Relaxed crystal structures

Ta5Co8Ga3 (Pm-3m), relaxed in r2SCAN:
{"group": "Pm-3m", "cell": {"a": 5.984}, "sites": [["Co", "8g", 0.248, 0.248, 0.248], ["Ta", "1a", 0, 0, 0], ["Ta", "3c", 0, 0.5, 0.5], ["Ta", "1b", 0.5, 0.5, 0.5], ["Ga", "3d", 0.5, 0, 0]]}
